Relaxed surfaces of Si2ReMo5 (P4mm)

Miller indices refer to the conventional cell with roughly a = 3.1 Å, c = 11.7 Å. A slab's termination, or an adsorbate's site, needn't be the most stable one. Unless it was free, the lattice is the bulk crystal's, which may come from another functional.

A (001) slab (5 Mo, 1 Re and 2 Si atoms), relaxed in r2SCAN with the first 4 atoms held:
8
Lattice="3.1526 0 0 0 3.1526 0 0 0 24.9848" pbc="T T F"
Si 1.576 1.576 6.154
Re 0 0 7.284
Mo 1.576 1.576 8.928
Mo 0 0 10.466
Mo 1.576 1.576 12.001
Mo 0 0 13.588
Mo 1.576 1.576 15.175
Si 0 0 16.335

A (001) slab (5 Mo, 1 Re and 2 Si atoms), relaxed in r2SCAN with the first 4 atoms held:
8
Lattice="3.1526 0 0 0 3.1526 0 0 0 24.9848" pbc="T T F"
Si 0 0 6.176
Mo 1.576 1.576 7.318
Mo 0 0 8.93
Mo 1.576 1.576 10.468
Mo 0 0 12.01
Mo 1.576 1.576 13.577
Re 0 0 15.205
Si 1.576 1.576 16.345

A (001) slab with H2O added as an adsorbate (2 H, 20 Mo, 1 O, 4 Re and 8 Si atoms), relaxed in r2SCAN with the first 16 atoms held:
35
Lattice="6.3052 0 0 0 6.3052 0 0 0 24.9848" pbc="T T F"
Si 0 0 6.176
Si 3.153 0 6.176
Si 0 3.153 6.176
Si 3.153 3.153 6.176
Mo 1.576 1.576 7.318
Mo 4.729 1.576 7.318
Mo 1.576 4.729 7.318
Mo 4.729 4.729 7.318
Mo 0 0 8.93
Mo 3.153 0 8.93
Mo 0 3.153 8.93
Mo 3.153 3.153 8.93
Mo 1.576 1.576 10.468
Mo 4.729 1.576 10.468
Mo 1.576 4.729 10.468
Mo 4.729 4.729 10.468
Mo 0.003 0.002 12.002
Mo 3.154 3.154 12.005
Mo 6.304 3.158 12.006
Mo 3.158 6.304 12.006
Mo 1.578 1.577 13.529
Mo 4.726 4.727 13.547
Mo 4.732 1.577 13.624
Mo 1.576 4.732 13.623
Re 0.002 0.002 15.159
Re 3.139 0.019 15.191
Re 0.02 3.139 15.189
Re 3.147 3.146 15.182
Si 1.586 1.587 16.299
Si 4.732 4.731 16.296
Si 4.721 1.58 16.518
Si 1.576 4.719 16.514
O 1.338 1.344 18.191
H 1.491 0.374 18.282
H 0.361 1.459 18.266

A (001) slab with H2O added as an adsorbate (2 H, 20 Mo, 1 O, 4 Re and 8 Si atoms), relaxed in r2SCAN with the first 16 atoms held:
35
Lattice="6.3052 0 0 0 6.3052 0 0 0 24.9848" pbc="T T F"
Si 1.576 1.576 6.154
Si 4.729 1.576 6.154
Si 1.576 4.729 6.154
Si 4.729 4.729 6.154
Re 0 0 7.284
Re 3.153 0 7.284
Re 0 3.153 7.284
Re 3.153 3.153 7.284
Mo 1.576 1.576 8.928
Mo 4.729 1.576 8.928
Mo 1.576 4.729 8.928
Mo 4.729 4.729 8.928
Mo 0 0 10.466
Mo 3.153 0 10.466
Mo 0 3.153 10.466
Mo 3.153 3.153 10.466
Mo 1.579 1.581 12.001
Mo 4.724 1.581 12
Mo 1.576 4.729 11.999
Mo 4.724 4.727 12.001
Mo 6.303 0.003 13.551
Mo 0.001 3.161 13.628
Mo 3.152 3.153 13.595
Mo 3.145 6.304 13.628
Mo 4.73 1.575 15.15
Mo 1.569 1.572 15.172
Mo 1.576 4.729 15.164
Mo 4.733 4.737 15.172
Si 6.287 0.018 16.3
Si 3.155 0.013 16.434
Si 3.161 3.144 16.37
Si 6.293 3.15 16.434
O 0.205 6.1 18.269
H 0.069 5.134 18.361
H 1.171 6.236 18.363

A (001) slab with NH3 added as an adsorbate (3 H, 20 Mo, 1 N, 4 Re and 8 Si atoms), relaxed in r2SCAN with the first 16 atoms held:
36
Lattice="6.3052 0 0 0 6.3052 0 0 0 24.9848" pbc="T T F"
Si 0 0 6.176
Si 3.153 0 6.176
Si 0 3.153 6.176
Si 3.153 3.153 6.176
Mo 1.576 1.576 7.318
Mo 4.729 1.576 7.318
Mo 1.576 4.729 7.318
Mo 4.729 4.729 7.318
Mo 0 0 8.93
Mo 3.153 0 8.93
Mo 0 3.153 8.93
Mo 3.153 3.153 8.93
Mo 1.576 1.576 10.468
Mo 4.729 1.576 10.468
Mo 1.576 4.729 10.468
Mo 4.729 4.729 10.468
Mo 0 3.154 12.005
Mo 3.155 3.154 12.005
Mo 0 6.304 12.005
Mo 3.155 6.304 12.005
Mo 1.576 1.576 13.53
Mo 4.728 4.729 13.547
Mo 4.728 1.576 13.628
Mo 1.576 4.729 13.627
Re 0.013 0.011 15.175
Re 3.143 0.012 15.177
Re 0.013 3.141 15.175
Re 3.143 3.141 15.177
Si 1.574 1.576 16.311
Si 4.731 4.729 16.298
Si 4.724 1.576 16.529
Si 1.581 4.729 16.525
N 1.513 1.576 18.239
H 0.526 1.576 18.507
H 1.97 0.737 18.591
H 1.97 2.415 18.591

A (001) slab with NH3 added as an adsorbate (3 H, 20 Mo, 1 N, 4 Re and 8 Si atoms), relaxed in r2SCAN with the first 16 atoms held:
36
Lattice="6.3052 0 0 0 6.3052 0 0 0 24.9848" pbc="T T F"
Si 1.576 1.576 6.154
Si 4.729 1.576 6.154
Si 1.576 4.729 6.154
Si 4.729 4.729 6.154
Re 0 0 7.284
Re 3.153 0 7.284
Re 0 3.153 7.284
Re 3.153 3.153 7.284
Mo 1.576 1.576 8.928
Mo 4.729 1.576 8.928
Mo 1.576 4.729 8.928
Mo 4.729 4.729 8.928
Mo 0 0 10.466
Mo 3.153 0 10.466
Mo 0 3.153 10.466
Mo 3.153 3.153 10.466
Mo 1.579 1.579 12.001
Mo 4.726 1.579 12.002
Mo 1.579 4.726 12.001
Mo 4.726 4.726 12.002
Mo 0 0 13.555
Mo 3.153 0 13.631
Mo 3.152 3.153 13.593
Mo 6.304 3.153 13.63
Mo 1.573 1.573 15.157
Mo 4.732 1.573 15.162
Mo 1.573 4.732 15.157
Mo 4.732 4.732 15.162
Si 0 0 16.322
Si 0.003 3.153 16.449
Si 3.15 3.153 16.369
Si 3.148 0 16.453
N 6.273 0 18.28
H 5.296 0 18.571
H 0.434 0.837 18.623
H 0.434 5.469 18.623
